Relaxed point defects in ZrSnO3 (R-3)

Each is one defect in a periodic cell, named by the atoms that it adds and removes. Nearby atoms may have rearranged, and its site needn't be the most stable one. Unless it was free, the lattice is the bulk crystal's, which may come from another functional.

One interstitial Co atom (CoO36Sn12Zr12, charge +3), loosely relaxed in r2SCAN+rVV10:
61
Lattice="-2.7123 -7.8298 6.7609 -8.137 1.566 6.7609 -8.137 -1.566 -6.7609" pbc="T T T"
O -9.882 -1.546 -4.485
Zr -8.174 -1.545 -3.348
O -8.97 -3.144 -2.288
O -6.226 -1.739 -2.309
O -11.769 -1.512 -2.297
Sn -10.836 -3.133 -1.192
Sn -5.416 -3.139 -0.754
Sn -13.572 -1.564 0.745
Sn -10.83 -6.296 1.156
Sn -8.147 -1.568 1.187
Sn -2.728 -1.572 1.176
O -9.916 -7.91 2.293
O -7.301 -6.286 2.265
O -12.698 -6.221 2.277
O -9.941 -4.656 2.285
O -4.482 -4.654 2.285
O -15.324 -4.64 2.298
O -7.216 -3.189 2.293
O -1.752 -3.162 2.279
O -12.759 -2.963 2.3
O -15.175 -1.563 2.31
O -10.014 -1.557 2.281
O -4.578 -1.573 2.266
O -12.757 -0.176 2.302
O -7.226 0.027 2.281
Zr -13.58 -7.84 3.35
Zr -10.811 -3.157 3.339
Zr -8.138 -7.784 3.36
Zr -13.561 -4.746 3.392
Zr -8.12 -4.692 3.405
Zr -2.725 -4.713 3.406
Zr -16.31 -3.161 3.36
Zr -5.419 -3.135 3.401
Co -13.561 -1.568 3.376
Zr -10.813 0.026 3.393
Zr -5.428 -0.001 3.356
O -11.948 -1.572 4.442
O -11.757 -7.876 4.467
O -6.375 -7.891 4.455
O -9.002 -6.311 4.477
O -3.566 -6.274 4.479
O -14.398 -6.244 4.488
O -6.358 -4.671 4.484
O -17.152 -4.644 4.487
O -11.783 -4.621 4.459
O -9.105 -3.156 4.478
O -3.622 -3.162 4.476
O -14.366 -2.959 4.451
O -6.272 -1.563 4.49
O -9.098 0.026 4.476
Sn -16.283 -6.287 5.577
Sn -5.423 -6.285 5.594
Sn -10.87 -6.235 5.597
Sn -8.124 -1.565 5.58
Sn -13.551 -4.677 7.938
Sn -8.141 -4.681 7.921
O -12.683 -6.321 9.028
O -7.205 -6.294 9.033
O -9.997 -4.691 9.039
Zr -10.839 -6.252 10.112
O -9.08 -6.312 11.231

One interstitial Co atom (CoO36Sn12Zr12, charge +1, atomic moments summing to 1.9 μB), relaxed in r2SCAN+rVV10:
61
Lattice="-2.7123 -7.8298 6.7609 -8.137 1.566 6.7609 -8.137 -1.566 -6.7609" pbc="T T T"
O -9.911 -1.525 -4.436
Zr -8.139 -1.545 -3.318
O -11.81 -1.481 -2.285
O -6.323 -1.529 -2.287
O -9.035 -3.064 -2.109
Sn -10.988 -3.086 -1.133
Sn -5.292 -3.035 -1.123
Sn -8.139 -1.557 1.101
Sn -10.877 -6.27 1.181
Sn -13.605 -1.574 1.202
Sn -2.64 -1.542 1.189
O -7.282 -6.266 2.224
O -4.433 -4.645 2.235
O -7.196 -3.173 2.206
O -9.997 -1.559 2.212
O -4.535 -1.541 2.231
O -7.196 0.052 2.208
O -9.943 -7.89 2.291
O -12.735 -6.211 2.293
O -9.923 -4.662 2.256
O -1.643 -3.161 2.339
O -12.67 -3.142 2.315
O -12.637 0.029 2.26
O -15.384 -4.518 2.362
O -15.495 -1.639 2.363
Zr -8.132 -7.825 3.343
Zr -8.115 -4.699 3.326
Zr -10.841 -3.118 3.323
Zr -5.404 -3.13 3.281
Zr -10.843 0.014 3.321
Zr -5.415 0.019 3.305
Zr -13.562 -7.8 3.378
Zr -13.557 -4.671 3.442
Zr -2.69 -4.684 3.393
Zr -16.271 -3.109 3.794
O -6.338 -7.866 4.433
O -3.558 -6.267 4.428
O -6.323 -4.646 4.408
O -9.028 -3.133 4.41
O -3.629 -3.131 4.425
O -6.284 -1.567 4.406
O -9.026 0.036 4.397
O -11.776 -7.827 4.485
O -14.451 -6.247 4.485
O -8.96 -6.248 4.455
O -11.751 -4.626 4.475
O -11.638 -1.547 4.47
O -17.23 -4.694 4.633
O -14.425 -3.144 4.649
Sn -8.114 -1.544 5.384
Sn -5.417 -6.255 5.531
Sn -16.279 -6.392 5.63
Sn -10.805 -6.23 5.572
Sn -13.549 -4.679 7.89
Sn -8.095 -4.626 7.944
Co -8.106 -1.543 7.858
O -12.627 -6.292 8.981
O -7.191 -6.277 9.011
O -9.94 -4.65 9.027
Zr -10.832 -6.241 10.049
O -9.079 -6.323 11.196

One interstitial Co atom (CoO36Sn12Zr12, charge -1), loosely relaxed in r2SCAN+rVV10:
61
Lattice="-2.7123 -7.8298 6.7609 -8.137 1.566 6.7609 -8.137 -1.566 -6.7609" pbc="T T T"
O -9.781 -1.559 -4.502
Zr -8.105 -1.552 -3.272
O -11.793 -1.556 -2.352
O -6.27 -1.559 -2.291
O -9.022 -3.076 -2.071
Sn -11 -3.058 -1.127
Sn -5.261 -3.052 -1.117
Sn -13.915 -1.946 0.978
Sn -2.218 -1.655 0.984
Sn -8.115 -1.596 1.144
Sn -10.85 -6.292 1.197
O -9.988 -1.567 2.202
O -4.783 -1.63 2.186
O -7.255 0.062 2.196
O -12.515 0.236 2.213
O -9.932 -7.889 2.32
O -12.694 -6.244 2.297
O -7.288 -6.209 2.277
O -9.937 -4.681 2.28
O -4.49 -4.676 2.332
O -12.71 -3.259 2.259
O -7.262 -3.213 2.265
O -15.39 -4.502 2.405
O -1.619 -3.217 2.401
O -15.54 -1.69 2.413
Zr -5.404 -0.015 3.183
Zr -13.577 -7.89 3.254
Zr -8.086 -7.841 3.314
Zr -10.887 -3.114 3.266
Zr -5.462 -3.102 3.337
Zr -10.844 0.035 3.28
Zr -8.16 -4.702 3.446
Zr -13.564 -4.74 3.468
Zr -2.74 -4.684 3.462
Zr -16.273 -3.142 3.849
O -9.102 -3.12 4.439
O -11.683 -1.546 4.404
O -9.023 0.052 4.421
O -11.785 -7.87 4.497
O -6.325 -7.867 4.483
O -14.44 -6.338 4.451
O -9.004 -6.272 4.502
O -3.551 -6.281 4.503
O -6.382 -4.662 4.516
O -11.762 -4.621 4.482
O -3.66 -3.109 4.469
O -6.329 -1.552 4.455
O -17.246 -4.714 4.681
O -14.416 -3.196 4.675
Sn -8.145 -1.531 5.475
Sn -16.245 -6.461 5.628
Sn -10.845 -6.262 5.582
Sn -5.446 -6.28 5.604
Sn -8.29 -4.249 7.756
Co -8.133 -1.566 7.841
Sn -13.571 -4.659 7.946
O -7.11 -6.423 8.944
O -12.6 -6.247 9.004
O -10.02 -4.588 9.028
Zr -10.812 -6.234 10.086
O -9.047 -6.323 11.164

One interstitial Co atom (CoO36Sn12Zr12, charge -3, atomic moments summing to 1.7 μB), loosely relaxed in r2SCAN+rVV10:
61
Lattice="-2.7123 -7.8298 6.7609 -8.137 1.566 6.7609 -8.137 -1.566 -6.7609" pbc="T T T"
O -9.858 -1.544 -4.447
Zr -8.179 -1.555 -3.128
O -11.834 -1.549 -2.281
O -6.529 -1.138 -2.095
O -9.109 -3.116 -2.045
Sn -11.046 -3.104 -1.115
Sn -2.896 -1.064 0.81
Sn -8.1 -1.535 0.999
Sn -10.936 -6.435 1.123
Sn -13.813 -1.601 1.291
O -9.933 -4.728 2.035
O -7.167 -3.195 2.043
O -10.049 -1.534 2.015
O -7.323 -6.322 2.14
O -4.592 -1.582 2.143
O -7.236 0.019 2.182
O -9.989 -7.956 2.274
O -12.728 -6.273 2.255
O -12.762 -3.173 2.271
O -12.744 -0.054 2.343
O -4.472 -4.751 2.355
O -15.405 -4.545 2.392
O -1.669 -3.343 2.582
O -15.386 -1.605 2.671
Zr -8.123 -4.718 3.149
Zr -10.843 -3.157 3.062
Zr -5.434 -3.131 3.246
Zr -13.6 -7.859 3.265
Zr -10.881 -0.025 3.291
Zr -5.43 -0.016 3.276
Zr -8.212 -7.858 3.399
Zr -13.624 -4.711 3.468
Zr -2.733 -4.745 3.596
Zr -16.254 -3.173 3.796
O -9.037 -3.144 4.164
O -11.691 -4.632 4.349
O -6.429 -4.637 4.32
O -9.078 0.008 4.349
O -6.334 -7.843 4.361
O -14.479 -6.37 4.444
O -9.008 -6.154 4.366
O -11.397 -1.667 4.375
O -6.34 -1.619 4.363
O -11.86 -7.782 4.54
O -3.605 -6.405 4.537
O -3.748 -3.166 4.52
O -17.271 -4.769 4.773
O -14.575 -3.561 4.766
Sn -8.25 -1.606 5.413
Sn -10.791 -6.197 5.52
Sn -16.243 -6.448 5.626
Sn -5.526 -6.242 5.559
Sn -11.607 -2.411 6.426
Co -9.559 -1.705 7.519
Sn -8.481 -4.088 7.711
Sn -13.557 -4.716 7.845
O -7.12 -6.529 8.944
O -12.626 -6.355 8.925
O -10.063 -4.643 9.101
Zr -10.867 -6.279 10.032
O -9.086 -6.347 11.163

One interstitial Co atom (CoO36Sn12Zr12, charge -2, atomic moments summing to 1.2 μB), loosely relaxed in r2SCAN+rVV10:
61
Lattice="-2.7123 -7.8298 6.7609 -8.137 1.566 6.7609 -8.137 -1.566 -6.7609" pbc="T T T"
O -9.913 -1.489 -4.458
Zr -8.188 -1.566 -3.189
O -11.865 -1.534 -2.334
O -9.128 -3.11 -2.069
O -6.569 -1.129 -2.117
Sn -11.075 -3.096 -1.15
Sn -2.869 -1.049 0.765
Sn -8.131 -1.503 0.983
Sn -10.986 -6.42 1.114
Sn -13.811 -1.643 1.303
O -9.944 -4.73 2.017
O -7.168 -3.175 1.995
O -10.075 -1.541 2.014
O -7.315 -6.341 2.103
O -4.623 -1.492 2.096
O -10.007 -7.951 2.236
O -7.251 0.059 2.169
O -12.772 -6.244 2.28
O -4.435 -4.727 2.293
O -12.77 -3.183 2.33
O -12.759 -0.087 2.348
O -15.376 -4.619 2.484
O -1.609 -3.399 2.561
O -15.418 -1.638 2.647
Zr -8.106 -4.719 3.098
Zr -10.835 -3.171 3.054
Zr -5.412 -3.119 3.15
Zr -13.609 -7.815 3.309
Zr -10.905 -0.041 3.299
Zr -5.476 0.009 3.274
Zr -8.231 -7.871 3.373
Zr -13.593 -4.689 3.591
Zr -2.718 -4.742 3.571
Zr -16.253 -3.18 3.838
O -9.025 -3.163 4.147
O -6.405 -4.61 4.246
O -6.353 -7.847 4.346
O -8.97 -6.153 4.341
O -6.35 -1.606 4.328
O -11.651 -4.646 4.386
O -3.738 -3.14 4.445
O -11.392 -1.679 4.4
O -9.08 -0.024 4.352
O -11.876 -7.785 4.505
O -14.45 -6.355 4.547
O -3.645 -6.376 4.526
O -17.284 -4.773 4.798
O -14.567 -3.503 4.833
Sn -8.229 -1.66 5.375
Sn -10.743 -6.24 5.505
Sn -5.56 -6.21 5.517
Sn -16.271 -6.468 5.669
Sn -11.556 -2.384 6.422
Co -9.495 -1.641 7.504
Sn -13.549 -4.752 7.832
Sn -8.189 -4.47 8
O -12.641 -6.362 8.94
O -7.27 -6.255 9.002
O -10 -4.685 9.127
Zr -10.903 -6.285 10.08
O -9.132 -6.374 11.221

One interstitial Co atom (CoO36Sn12Zr12, atomic moments summing to 1.3 μB), loosely relaxed in r2SCAN+rVV10:
61
Lattice="-2.7123 -7.8298 6.7609 -8.137 1.566 6.7609 -8.137 -1.566 -6.7609" pbc="T T T"
O -9.907 -1.546 -4.453
Zr -8.138 -1.56 -3.329
O -11.805 -1.503 -2.282
O -6.321 -1.538 -2.313
O -9.03 -3.073 -2.117
Sn -10.969 -3.091 -1.128
Sn -5.303 -3.036 -1.144
Sn -13.745 -1.77 1.076
Sn -8.122 -1.573 1.139
Sn -2.616 -1.57 1.127
Sn -10.89 -6.27 1.174
O -7.279 -6.249 2.222
O -7.201 -3.194 2.227
O -9.994 -1.575 2.202
O -12.609 0.08 2.227
O -7.199 0.06 2.212
O -9.961 -7.892 2.274
O -12.731 -6.232 2.305
O -9.928 -4.677 2.262
O -4.452 -4.656 2.268
O -12.686 -3.208 2.292
O -1.68 -3.174 2.348
O -4.567 -1.565 2.257
O -15.381 -4.558 2.393
O -15.512 -1.664 2.353
Zr -8.12 -7.848 3.281
Zr -10.853 -3.122 3.312
Zr -5.423 -3.127 3.323
Zr -10.866 0.008 3.282
Zr -5.421 0.004 3.31
Zr -13.569 -7.83 3.363
Zr -8.129 -4.709 3.371
Zr -2.712 -4.703 3.423
Zr -13.557 -4.699 3.474
Zr -16.279 -3.136 3.774
O -6.347 -7.871 4.427
O -6.339 -4.669 4.444
O -9.053 -3.146 4.416
O -11.672 -1.555 4.435
O -6.303 -1.565 4.417
O -9.04 0.029 4.395
O -11.775 -7.85 4.48
O -14.439 -6.283 4.508
O -8.974 -6.273 4.455
O -3.577 -6.28 4.464
O -11.744 -4.639 4.486
O -3.638 -3.143 4.46
O -17.242 -4.706 4.645
O -14.432 -3.157 4.648
Sn -8.139 -1.544 5.464
Sn -16.275 -6.405 5.649
Sn -10.8 -6.258 5.577
Sn -5.449 -6.289 5.56
Sn -13.546 -4.669 7.898
Sn -8.12 -4.617 7.933
Co -8.168 -1.599 7.875
O -12.616 -6.28 8.986
O -7.192 -6.291 9.022
O -9.953 -4.651 9.052
Zr -10.84 -6.259 10.093
O -9.079 -6.331 11.22

One interstitial Co atom (CoO36Sn12Zr12, charge +2, atomic moments summing to 2.9 μB), loosely relaxed in r2SCAN+rVV10:
61
Lattice="-2.7123 -7.8298 6.7609 -8.137 1.566 6.7609 -8.137 -1.566 -6.7609" pbc="T T T"
O -9.9 -1.543 -4.482
Zr -8.169 -1.547 -3.357
O -8.977 -3.136 -2.28
O -6.28 -1.641 -2.269
O -11.775 -1.518 -2.291
Sn -10.842 -3.132 -1.188
Sn -5.43 -3.16 -0.784
Sn -13.555 -1.541 0.777
Sn -10.852 -6.274 1.164
Sn -8.143 -1.569 1.182
Sn -2.717 -1.573 1.178
O -12.673 -0.042 2.217
O -9.926 -7.897 2.28
O -7.291 -6.269 2.261
O -12.705 -6.236 2.286
O -9.93 -4.661 2.287
O -4.49 -4.654 2.282
O -15.328 -4.644 2.307
O -7.211 -3.183 2.285
O -1.768 -3.167 2.287
O -12.705 -3.061 2.261
O -15.289 -1.56 2.258
O -10.008 -1.565 2.274
O -4.576 -1.572 2.261
O -7.218 0.027 2.275
Zr -8.137 -7.8 3.34
Zr -13.579 -7.836 3.353
Zr -13.562 -4.732 3.414
Zr -8.12 -4.695 3.401
Zr -2.725 -4.706 3.4
Zr -10.816 -3.155 3.35
Zr -16.301 -3.15 3.372
Zr -5.421 -3.129 3.395
Co -13.561 -1.568 3.377
Zr -10.821 0.014 3.382
Zr -5.427 -0.006 3.36
O -6.371 -7.888 4.446
O -11.769 -7.871 4.467
O -14.408 -6.262 4.493
O -8.994 -6.295 4.468
O -3.568 -6.277 4.477
O -17.179 -4.651 4.485
O -6.35 -4.668 4.483
O -11.774 -4.634 4.473
O -9.086 -3.158 4.475
O -3.631 -3.162 4.48
O -14.449 -3.093 4.537
O -11.833 -1.576 4.496
O -6.273 -1.564 4.493
O -9.081 0.031 4.468
Sn -16.286 -6.275 5.578
Sn -10.847 -6.257 5.59
Sn -5.426 -6.291 5.585
Sn -8.133 -1.562 5.578
Sn -13.55 -4.69 7.937
Sn -8.136 -4.675 7.93
O -12.657 -6.314 9.029
O -7.213 -6.297 9.032
O -9.994 -4.688 9.038
Zr -10.837 -6.26 10.116
O -9.072 -6.312 11.234

One interstitial Co atom (CoO36Sn12Zr12, charge +3), loosely relaxed in HSE06:
61
Lattice="-2.7123 -7.8298 6.7609 -8.137 1.566 6.7609 -8.137 -1.566 -6.7609" pbc="T T T"
O -9.874 -1.54 -4.475
Zr -8.17 -1.547 -3.349
O -8.962 -3.142 -2.3
O -6.223 -1.746 -2.314
O -11.773 -1.504 -2.304
Sn -10.835 -3.132 -1.217
Sn -5.417 -3.141 -0.753
Sn -13.569 -1.561 0.746
Sn -10.828 -6.297 1.185
Sn -8.151 -1.57 1.211
Sn -2.727 -1.57 1.2
O -9.91 -7.92 2.305
O -7.308 -6.29 2.278
O -12.706 -6.22 2.288
O -15.317 -4.628 2.31
O -9.94 -4.645 2.296
O -4.477 -4.645 2.292
O -7.213 -3.197 2.301
O -1.743 -3.166 2.287
O -12.762 -2.955 2.307
O -15.165 -1.563 2.315
O -10.025 -1.56 2.293
O -4.583 -1.572 2.273
O -12.761 -0.182 2.308
O -7.223 0.032 2.284
Zr -10.816 -3.154 3.344
Zr -13.58 -7.84 3.351
Zr -8.139 -7.788 3.364
Zr -13.56 -4.741 3.391
Zr -8.12 -4.692 3.405
Zr -2.726 -4.712 3.402
Zr -16.305 -3.157 3.361
Zr -5.418 -3.133 3.4
Co -13.561 -1.567 3.377
Zr -10.818 0.023 3.392
Zr -5.428 -0.004 3.353
O -6.381 -7.903 4.444
O -14.362 -2.951 4.445
O -11.957 -1.572 4.439
O -11.759 -7.886 4.46
O -8.992 -6.312 4.47
O -3.557 -6.275 4.467
O -14.392 -6.241 4.476
O -6.362 -4.662 4.478
O -17.154 -4.635 4.477
O -11.789 -4.611 4.45
O -9.111 -3.16 4.471
O -3.625 -3.168 4.469
O -6.265 -1.564 4.48
O -9.106 0.029 4.466
Sn -16.287 -6.291 5.548
Sn -5.422 -6.287 5.566
Sn -10.871 -6.233 5.571
Sn -8.121 -1.565 5.556
Sn -8.14 -4.677 7.948
Sn -13.55 -4.675 7.966
O -12.682 -6.329 9.036
O -7.2 -6.303 9.036
O -10.004 -4.692 9.047
Zr -10.839 -6.255 10.111
O -9.086 -6.322 11.22

One interstitial Co atom (CoO36Sn12Zr12, charge +2, atomic moments summing to 2.9 μB), relaxed in HSE06:
61
Lattice="-2.7123 -7.8298 6.7609 -8.137 1.566 6.7609 -8.137 -1.566 -6.7609" pbc="T T T"
O -9.892 -1.536 -4.47
Zr -8.16 -1.551 -3.355
O -8.971 -3.139 -2.295
O -6.284 -1.634 -2.261
O -11.78 -1.511 -2.298
Sn -10.837 -3.133 -1.216
Sn -5.43 -3.16 -0.788
Sn -13.555 -1.541 0.781
Sn -10.847 -6.279 1.192
Sn -8.15 -1.57 1.209
Sn -2.712 -1.568 1.203
O -12.677 -0.048 2.231
O -9.918 -7.905 2.296
O -7.297 -6.272 2.276
O -12.713 -6.236 2.295
O -9.93 -4.651 2.294
O -15.324 -4.638 2.314
O -4.483 -4.647 2.288
O -7.207 -3.19 2.293
O -1.762 -3.173 2.29
O -12.703 -3.068 2.255
O -15.293 -1.562 2.257
O -10.017 -1.563 2.287
O -4.581 -1.571 2.269
O -7.216 0.032 2.281
Zr -8.136 -7.802 3.348
Zr -10.825 -3.15 3.35
Zr -13.574 -7.836 3.357
Zr -13.562 -4.728 3.408
Zr -8.125 -4.695 3.4
Zr -2.722 -4.706 3.397
Zr -16.298 -3.15 3.368
Zr -5.42 -3.13 3.393
Co -13.562 -1.568 3.377
Zr -10.825 0.014 3.386
Zr -5.428 -0.006 3.358
O -6.373 -7.893 4.442
O -11.769 -7.88 4.462
O -14.403 -6.259 4.479
O -8.985 -6.295 4.463
O -3.559 -6.275 4.466
O -6.356 -4.658 4.475
O -17.179 -4.644 4.476
O -11.781 -4.625 4.459
O -9.094 -3.164 4.466
O -3.633 -3.168 4.47
O -14.447 -3.087 4.525
O -11.831 -1.573 4.497
O -6.267 -1.565 4.482
O -9.087 0.036 4.462
Sn -16.286 -6.276 5.55
Sn -10.852 -6.251 5.563
Sn -5.423 -6.287 5.56
Sn -8.135 -1.566 5.552
Sn -13.551 -4.69 7.963
Sn -8.137 -4.678 7.954
O -12.658 -6.321 9.039
O -7.204 -6.307 9.039
O -10.001 -4.691 9.047
Zr -10.84 -6.26 10.115
O -9.079 -6.32 11.224

One interstitial Co atom (CoO36Sn12Zr12, charge +1, atomic moments summing to 1.9 μB), relaxed in HSE06:
61
Lattice="-2.7123 -7.8298 6.7609 -8.137 1.566 6.7609 -8.137 -1.566 -6.7609" pbc="T T T"
O -9.905 -1.514 -4.42
Zr -8.137 -1.541 -3.313
O -11.814 -1.481 -2.283
O -6.323 -1.514 -2.289
O -9.015 -3.07 -2.121
Sn -10.975 -3.095 -1.155
Sn -5.295 -3.041 -1.149
Sn -8.135 -1.549 1.127
Sn -10.883 -6.273 1.205
Sn -13.6 -1.572 1.226
Sn -2.65 -1.53 1.219
O -7.285 -6.265 2.229
O -4.431 -4.637 2.243
O -7.188 -3.18 2.205
O -10.004 -1.556 2.214
O -4.544 -1.538 2.244
O -7.187 0.066 2.214
O -9.938 -7.898 2.298
O -12.744 -6.217 2.31
O -9.919 -4.654 2.257
O -12.663 -3.153 2.315
O -12.631 0.037 2.263
O -15.372 -4.531 2.373
O -1.661 -3.16 2.357
O -15.488 -1.623 2.374
Zr -8.13 -7.822 3.343
Zr -8.114 -4.698 3.315
Zr -10.84 -3.118 3.317
Zr -5.407 -3.132 3.283
Zr -10.844 0.011 3.319
Zr -5.417 0.02 3.313
Zr -13.562 -7.8 3.394
Zr -13.554 -4.672 3.445
Zr -2.694 -4.686 3.397
Zr -16.27 -3.109 3.761
O -6.339 -7.872 4.424
O -3.555 -6.271 4.424
O -8.952 -6.245 4.441
O -6.331 -4.64 4.397
O -9.027 -3.133 4.394
O -3.644 -3.144 4.427
O -6.29 -1.568 4.397
O -9.026 0.03 4.388
O -11.779 -7.832 4.487
O -14.438 -6.247 4.488
O -11.747 -4.619 4.466
O -11.637 -1.549 4.453
O -17.236 -4.677 4.618
O -14.436 -3.152 4.631
Sn -8.116 -1.551 5.356
Sn -5.422 -6.252 5.508
Sn -10.8 -6.227 5.549
Sn -16.283 -6.381 5.61
Co -8.115 -1.544 7.845
Sn -13.545 -4.681 7.911
Sn -8.095 -4.638 7.974
O -12.62 -6.3 8.989
O -7.187 -6.286 9.025
O -9.949 -4.652 9.039
Zr -10.832 -6.241 10.055
O -9.084 -6.326 11.192

One interstitial Co atom (CoO36Sn12Zr12, atomic moments summing to 1.4 μB), relaxed in HSE06:
61
Lattice="-2.7123 -7.8298 6.7609 -8.137 1.566 6.7609 -8.137 -1.566 -6.7609" pbc="T T T"
O -9.918 -1.543 -4.412
Zr -8.112 -1.568 -3.364
O -6.29 -1.535 -2.374
O -11.817 -1.523 -2.25
O -9.02 -3.064 -2.102
Sn -5.276 -3.012 -1.197
Sn -10.963 -3.11 -1.125
Sn -13.857 -2.055 0.935
Sn -8.102 -1.532 1.124
Sn -10.943 -6.281 1.202
Sn -2.63 -1.589 1.237
O -12.495 0.297 2.145
O -7.28 -6.201 2.201
O -9.938 -4.666 2.217
O -7.193 -3.163 2.21
O -9.98 -1.557 2.175
O -7.178 0.083 2.233
O -9.969 -7.886 2.272
O -4.443 -4.636 2.277
O -12.698 -3.306 2.266
O -4.556 -1.549 2.274
O -12.761 -6.257 2.366
O -1.664 -3.203 2.374
O -15.565 -1.693 2.371
O -15.4 -4.596 2.487
Zr -10.875 -3.111 3.23
Zr -10.866 0.043 3.223
Zr -8.099 -7.826 3.25
Zr -8.146 -4.691 3.315
Zr -5.429 -3.133 3.314
Zr -5.427 0 3.34
Zr -13.552 -7.843 3.447
Zr -2.709 -4.697 3.447
Zr -13.559 -4.715 3.533
Zr -16.285 -3.126 3.802
O -11.698 -1.539 4.33
O -6.346 -7.864 4.427
O -8.96 -6.233 4.42
O -6.365 -4.637 4.414
O -9.082 -3.136 4.359
O -6.34 -1.57 4.414
O -9.043 0.036 4.394
O -11.753 -7.871 4.493
O -3.577 -6.276 4.471
O -11.726 -4.607 4.473
O -3.659 -3.14 4.458
O -14.414 -6.304 4.579
O -17.272 -4.665 4.684
O -14.437 -3.153 4.655
Sn -8.202 -1.571 5.4
Sn -5.477 -6.271 5.524
Sn -10.765 -6.234 5.54
Sn -16.285 -6.422 5.695
Co -8.068 -1.69 7.84
Sn -13.533 -4.669 7.915
Sn -8.101 -4.639 8.032
O -12.564 -6.253 8.982
O -7.192 -6.289 9.084
O -9.94 -4.655 9.108
Zr -10.837 -6.255 10.121
O -9.079 -6.348 11.256

One interstitial Co atom (CoO36Sn12Zr12, charge -1), loosely relaxed in HSE06:
61
Lattice="-2.7123 -7.8298 6.7609 -8.137 1.566 6.7609 -8.137 -1.566 -6.7609" pbc="T T T"
O -9.763 -1.546 -4.504
Zr -8.096 -1.549 -3.28
O -11.786 -1.562 -2.357
O -6.269 -1.552 -2.299
O -9.005 -3.079 -2.089
Sn -10.986 -3.069 -1.15
Sn -5.273 -3.064 -1.14
Sn -13.921 -1.97 0.978
Sn -2.194 -1.647 0.991
Sn -10.847 -6.29 1.216
Sn -8.114 -1.592 1.171
O -9.995 -1.564 2.216
O -4.812 -1.631 2.202
O -7.25 0.071 2.208
O -12.498 0.257 2.228
O -9.918 -7.89 2.325
O -12.7 -6.254 2.297
O -7.296 -6.202 2.292
O -9.937 -4.671 2.289
O -4.497 -4.67 2.339
O -12.699 -3.273 2.251
O -7.266 -3.215 2.28
O -15.386 -4.509 2.394
O -1.63 -3.218 2.395
O -15.529 -1.681 2.409
Zr -5.407 -0.021 3.197
Zr -13.575 -7.897 3.254
Zr -8.078 -7.835 3.322
Zr -10.888 -3.112 3.272
Zr -5.471 -3.102 3.347
Zr -10.84 0.037 3.294
Zr -13.561 -4.745 3.45
Zr -8.166 -4.695 3.452
Zr -2.745 -4.682 3.453
Zr -16.274 -3.141 3.816
O -14.435 -6.339 4.432
O -9.108 -3.117 4.446
O -11.686 -1.547 4.399
O -9.017 0.051 4.432
O -11.781 -7.881 4.487
O -6.323 -7.866 4.489
O -9.004 -6.267 4.499
O -3.542 -6.276 4.492
O -6.394 -4.657 4.519
O -11.771 -4.621 4.469
O -3.666 -3.116 4.461
O -6.336 -1.555 4.467
O -17.251 -4.699 4.658
O -14.428 -3.212 4.651
Sn -8.144 -1.534 5.505
Sn -16.241 -6.451 5.602
Sn -10.853 -6.267 5.559
Sn -5.44 -6.274 5.586
Sn -8.31 -4.231 7.762
Co -8.135 -1.559 7.872
Sn -13.575 -4.662 7.97
O -7.096 -6.457 8.949
O -12.597 -6.254 9.019
O -10.036 -4.588 9.026
Zr -10.812 -6.235 10.092
O -9.048 -6.317 11.156

One interstitial Co atom (CoO36Sn12Zr12, charge -2, atomic moments summing to 1.4 μB), relaxed in HSE06:
61
Lattice="-2.7123 -7.8298 6.7609 -8.137 1.566 6.7609 -8.137 -1.566 -6.7609" pbc="T T T"
O -9.917 -1.489 -4.455
Zr -8.184 -1.57 -3.212
O -11.857 -1.54 -2.316
O -6.569 -1.136 -2.15
O -9.103 -3.116 -2.091
Sn -11.041 -3.117 -1.172
Sn -2.998 -0.961 0.766
Sn -8.12 -1.489 1.008
Sn -10.989 -6.422 1.132
Sn -13.786 -1.64 1.315
O -9.941 -4.725 2.023
O -7.161 -3.178 2.003
O -10.081 -1.547 2.023
O -7.302 -6.335 2.109
O -4.648 -1.477 2.134
O -9.995 -7.956 2.232
O -7.234 0.066 2.204
O -12.781 -6.265 2.286
O -4.44 -4.724 2.303
O -12.762 -3.192 2.33
O -12.749 -0.075 2.348
O -15.372 -4.636 2.474
O -1.601 -3.411 2.57
O -15.42 -1.645 2.625
Zr -8.106 -4.721 3.08
Zr -10.838 -3.176 3.068
Zr -5.415 -3.126 3.166
Zr -13.595 -7.832 3.332
Zr -10.9 -0.039 3.287
Zr -5.479 0.011 3.33
Zr -8.225 -7.868 3.374
Zr -13.596 -4.705 3.57
Zr -2.713 -4.744 3.555
Zr -16.247 -3.188 3.819
O -9.023 -3.169 4.134
O -6.423 -4.589 4.245
O -6.353 -7.857 4.343
O -8.963 -6.154 4.322
O -6.339 -1.611 4.345
O -9.08 -0.026 4.342
O -11.657 -4.663 4.357
O -3.736 -3.149 4.432
O -11.38 -1.675 4.385
O -11.869 -7.805 4.499
O -14.439 -6.364 4.547
O -3.633 -6.372 4.517
O -17.289 -4.761 4.785
O -14.573 -3.534 4.807
Sn -8.226 -1.672 5.332
Sn -10.743 -6.235 5.481
Sn -5.559 -6.208 5.5
Sn -16.262 -6.434 5.665
Sn -11.661 -2.29 6.417
Co -9.499 -1.589 7.495
Sn -13.534 -4.747 7.844
Sn -8.17 -4.536 8.034
O -12.63 -6.365 8.953
O -7.269 -6.27 9.043
O -10.001 -4.694 9.137
Zr -10.902 -6.284 10.095
O -9.139 -6.367 11.244
